Relaxed structures from a DFT study of C on O's site next to Ta on Zr's site in ZrO2 (P21/c); at a 4-fold site of O

They can include metastable forms, forms that only their symmetry keeps from distorting, and reference structures, such as a clean host or a free molecule. Many lattices were held, and may come from another functional. Learned potentials proposed many of the starting structures, and made any amorphous part.

A supercell with the defect (1 C, 47 O, 1 Ta and 23 Zr atoms, charge -1), relaxed in r2SCAN:
72
Lattice="-6.0151 5.2249 5.2704 -6.0151 -5.2249 5.2704 3.43 0 10.5114" pbc="T T T"
O -3.504 0.885 3.454
Zr -1.715 -0.226 3.762
Zr -4.667 -2.833 4.178
Zr -4.68 2.389 4.155
O -2.999 -1.702 4.448
O -1.12 1.362 5.15
O -5.788 -1.264 5.399
C -0.546 -1.186 5.403
O -5.77 3.967 5.36
O -3.924 -3.506 6.041
O -3.927 1.745 6.082
Zr -2.137 -2.338 6.343
Zr -2.185 2.834 6.36
Ta 0.001 0.175 6.729
Zr -5.097 0.227 6.816
O -3.411 -0.907 7.125
O -1.505 1.289 7.718
O -6.671 -3.879 7.783
O -6.698 1.343 7.781
O -6.189 3.876 7.948
O -6.214 -1.347 8.027
O -1.018 -1.284 8.051
O -4.332 -4.332 8.685
O -9.507 0.88 8.7
O -4.351 0.864 8.711
O 0.782 0.856 8.702
Zr -7.773 -0.214 9.01
Zr -2.653 -0.226 9.01
Zr 2.515 -0.21 8.978
Zr -5.547 -2.847 9.419
Zr -5.581 2.452 9.441
O -8.973 -1.721 9.722
O -3.767 3.463 9.686
O -3.828 -1.752 9.752
O -7.125 1.245 10.416
O -1.953 1.268 10.391
O -6.623 -1.261 10.651
O -1.503 -1.286 10.665
O -4.811 -3.584 11.338
O -4.745 1.697 11.335
O 0.369 1.728 11.331
Zr -3.073 -2.411 11.643
Zr -3.065 2.837 11.61
Zr -11.111 0.23 12.043
Zr -5.971 0.232 12.051
Zr -0.809 0.21 12.063
O -9.381 -0.86 12.34
O 0.898 -0.902 12.334
O -4.291 4.379 12.329
O -4.271 -0.92 12.364
O -2.401 -3.892 13.031
O -2.403 1.338 13.022
O -7.517 1.366 13.054
O -1.942 3.877 13.249
O -7.069 -1.365 13.276
O -1.932 -1.349 13.273
O -5.209 0.877 13.972
Zr -8.637 -0.22 14.256
Zr -3.487 -0.224 14.263
Zr -6.395 -2.854 14.676
Zr -6.406 2.397 14.689
O -4.679 -1.742 14.978
O -4.67 3.482 14.964
O -2.849 -3.952 15.659
O -7.984 1.265 15.676
O -2.82 1.273 15.659
O -7.485 -1.268 15.907
O -5.647 1.728 16.589
Zr -3.918 -2.393 16.89
Zr -3.909 2.838 16.878
Zr -6.834 0.218 17.309
O -5.113 -0.886 17.602

A supercell with the defect (1 C, 47 O, 1 Ta and 23 Zr atoms, charge -1), relaxed in HSE06:
72
Lattice="-6.0151 5.2249 5.2704 -6.0151 -5.2249 5.2704 3.43 0 10.5114" pbc="T T T"
O -3.494 0.906 3.433
Zr -1.72 -0.228 3.764
Zr -4.661 -2.836 4.182
Zr -4.677 2.389 4.155
O -3.011 -1.683 4.473
O -1.112 1.368 5.141
O -5.8 -1.264 5.408
C -0.553 -1.184 5.408
O -5.784 3.965 5.367
O -3.912 -3.528 6.024
O -3.916 1.728 6.06
Zr -2.14 -2.336 6.343
Zr -2.187 2.835 6.355
Ta 0.002 0.174 6.725
Zr -5.091 0.232 6.818
O -3.42 -0.923 7.145
O -1.493 1.288 7.708
O -6.658 -3.88 7.776
O -6.685 1.341 7.773
O -6.226 -1.346 8.035
O -6.203 3.876 7.955
O -1.032 -1.287 8.059
O -4.322 -4.318 8.669
O -9.495 0.9 8.679
O -4.338 0.884 8.688
O 0.794 0.875 8.685
Zr -7.777 -0.215 9.009
Zr -2.658 -0.228 9.008
Zr 2.509 -0.211 8.976
Zr -5.542 -2.849 9.419
Zr -5.579 2.451 9.446
O -8.985 -1.701 9.742
O -3.775 3.478 9.704
O -3.84 -1.735 9.772
O -7.112 1.248 10.407
O -1.94 1.27 10.382
O -6.637 -1.259 10.658
O -1.516 -1.287 10.673
O -4.804 -3.6 11.32
O -4.736 1.681 11.315
O 0.383 1.708 11.312
Zr -3.076 -2.408 11.643
Zr -3.069 2.839 11.606
Zr -11.107 0.228 12.046
Zr -5.966 0.234 12.051
Zr -0.804 0.213 12.066
O -4.299 4.367 12.343
O -9.393 -0.88 12.361
O -4.282 -0.937 12.384
O 0.884 -0.923 12.357
O -2.389 -3.892 13.023
O -2.391 1.338 13.013
O -7.505 1.361 13.046
O -7.081 -1.366 13.284
O -1.944 -1.348 13.283
O -1.955 3.879 13.256
O -5.196 0.895 13.95
Zr -8.64 -0.225 14.253
Zr -3.49 -0.226 14.263
Zr -6.387 -2.857 14.679
Zr -6.403 2.393 14.689
O -4.69 -1.722 15
O -4.684 3.501 14.984
O -2.809 1.275 15.649
O -2.835 -3.95 15.652
O -7.973 1.266 15.668
O -7.497 -1.268 15.915
O -5.635 1.706 16.567
Zr -3.92 -2.39 16.891
Zr -3.913 2.84 16.876
Zr -6.831 0.22 17.309
O -5.126 -0.906 17.624

A supercell with the defect (1 C, 47 O, 1 Ta and 23 Zr atoms, charge -1), relaxed in PBEsol:
72
Lattice="-6.0151 5.2249 5.2704 -6.0151 -5.2249 5.2704 3.43 0 10.5114" pbc="T T T"
O -3.497 0.891 3.448
Zr -1.712 -0.235 3.762
Zr -4.666 -2.839 4.18
Zr -4.682 2.381 4.155
O -3.005 -1.693 4.458
O -1.118 1.357 5.154
O -5.791 -1.263 5.4
C -0.541 -1.192 5.4
O -5.773 3.968 5.361
O -3.917 -3.51 6.037
O -3.923 1.742 6.075
Zr -2.131 -2.332 6.342
Zr -2.185 2.842 6.36
Ta -0.002 0.188 6.731
Zr -5.095 0.232 6.816
O -3.412 -0.909 7.129
O -1.507 1.293 7.72
O -6.669 -3.878 7.783
O -6.694 1.344 7.78
O -6.193 3.876 7.948
O -6.216 -1.348 8.027
O -1.021 -1.285 8.05
O -4.328 -4.329 8.681
O -9.5 0.886 8.693
O -4.346 0.868 8.704
O 0.785 0.859 8.691
Zr -7.771 -0.222 9.01
Zr -2.653 -0.233 9.01
Zr 2.518 -0.216 8.977
Zr -5.55 -2.855 9.418
Zr -5.588 2.444 9.44
O -8.977 -1.717 9.729
O -3.776 3.468 9.693
O -3.833 -1.749 9.756
O -7.126 1.244 10.415
O -1.95 1.267 10.392
O -6.627 -1.261 10.651
O -1.506 -1.285 10.665
O -4.805 -3.585 11.331
O -4.744 1.694 11.328
O 0.377 1.72 11.322
Zr -3.07 -2.403 11.641
Zr -3.068 2.842 11.609
Zr -11.113 0.238 12.044
Zr -5.973 0.239 12.051
Zr -0.809 0.217 12.065
O -9.388 -0.865 12.347
O 0.891 -0.911 12.344
O -4.294 4.377 12.33
O -4.276 -0.923 12.37
O -2.398 -3.89 13.031
O -2.4 1.339 13.021
O -7.514 1.366 13.054
O -7.071 -1.365 13.278
O -1.934 -1.35 13.274
O -1.946 3.877 13.251
O -5.201 0.883 13.964
Zr -8.637 -0.228 14.257
Zr -3.485 -0.231 14.262
Zr -6.398 -2.86 14.679
Zr -6.407 2.391 14.689
O -4.685 -1.737 14.984
O -4.676 3.488 14.97
O -2.845 -3.952 15.657
O -7.981 1.264 15.675
O -2.817 1.271 15.658
O -7.489 -1.268 15.908
O -5.64 1.721 16.581
Zr -3.916 -2.385 16.89
Zr -3.906 2.844 16.877
Zr -6.836 0.225 17.309
O -5.12 -0.893 17.61

A supercell with the defect (1 C, 47 O, 1 Ta and 23 Zr atoms, charge -1), relaxed in RPBE:
72
Lattice="-6.0151 5.2249 5.2704 -6.0151 -5.2249 5.2704 3.43 0 10.5114" pbc="T T T"
O -3.521 0.855 3.484
Zr -1.708 -0.231 3.762
Zr -4.67 -2.837 4.179
Zr -4.682 2.384 4.155
O -2.979 -1.731 4.415
O -1.13 1.351 5.158
O -5.775 -1.26 5.392
C -0.536 -1.191 5.393
O -5.756 3.971 5.353
O -3.942 -3.475 6.068
O -3.945 1.774 6.111
Zr -2.129 -2.334 6.339
Zr -2.185 2.838 6.361
Ta -0.004 0.178 6.731
Zr -5.101 0.23 6.818
O -3.396 -0.879 7.096
O -1.523 1.296 7.73
O -6.683 -3.874 7.79
O -6.713 1.35 7.789
O -6.175 3.874 7.944
O -6.201 -1.35 8.021
O -1.008 -1.289 8.042
O -4.346 -4.356 8.708
O -9.526 0.849 8.729
O -4.373 0.835 8.741
O 0.765 0.827 8.731
Zr -7.769 -0.217 9.01
Zr -2.654 -0.226 9.009
Zr 2.52 -0.215 8.979
Zr -5.548 -2.85 9.42
Zr -5.589 2.452 9.443
O -8.954 -1.751 9.692
O -3.809 -1.778 9.724
O -3.756 3.44 9.659
O -7.142 1.242 10.424
O -1.966 1.265 10.399
O -6.61 -1.26 10.645
O -1.49 -1.281 10.657
O -4.822 -3.556 11.361
O -4.762 1.722 11.364
O 0.35 1.759 11.361
Zr -3.067 -2.406 11.642
Zr -3.063 2.839 11.608
Zr -11.114 0.236 12.042
Zr -5.976 0.234 12.053
Zr -0.812 0.214 12.065
O -4.255 -0.895 12.337
O 0.918 -0.87 12.302
O -9.362 -0.83 12.31
O -4.274 4.399 12.304
O -2.413 -3.888 13.038
O -2.417 1.342 13.029
O -7.53 1.371 13.06
O -1.927 3.873 13.242
O -7.056 -1.368 13.27
O -1.919 -1.352 13.266
O -5.229 0.846 14.003
Zr -8.634 -0.223 14.255
Zr -3.484 -0.227 14.263
Zr -6.398 -2.856 14.678
Zr -6.409 2.395 14.69
O -4.661 -1.771 14.949
O -4.65 3.45 14.934
O -2.863 -3.957 15.665
O -7.996 1.26 15.682
O -2.833 1.268 15.666
O -7.473 -1.264 15.899
O -5.665 1.758 16.618
Zr -3.915 -2.389 16.89
Zr -3.906 2.841 16.877
Zr -6.836 0.221 17.309
O -5.093 -0.855 17.572
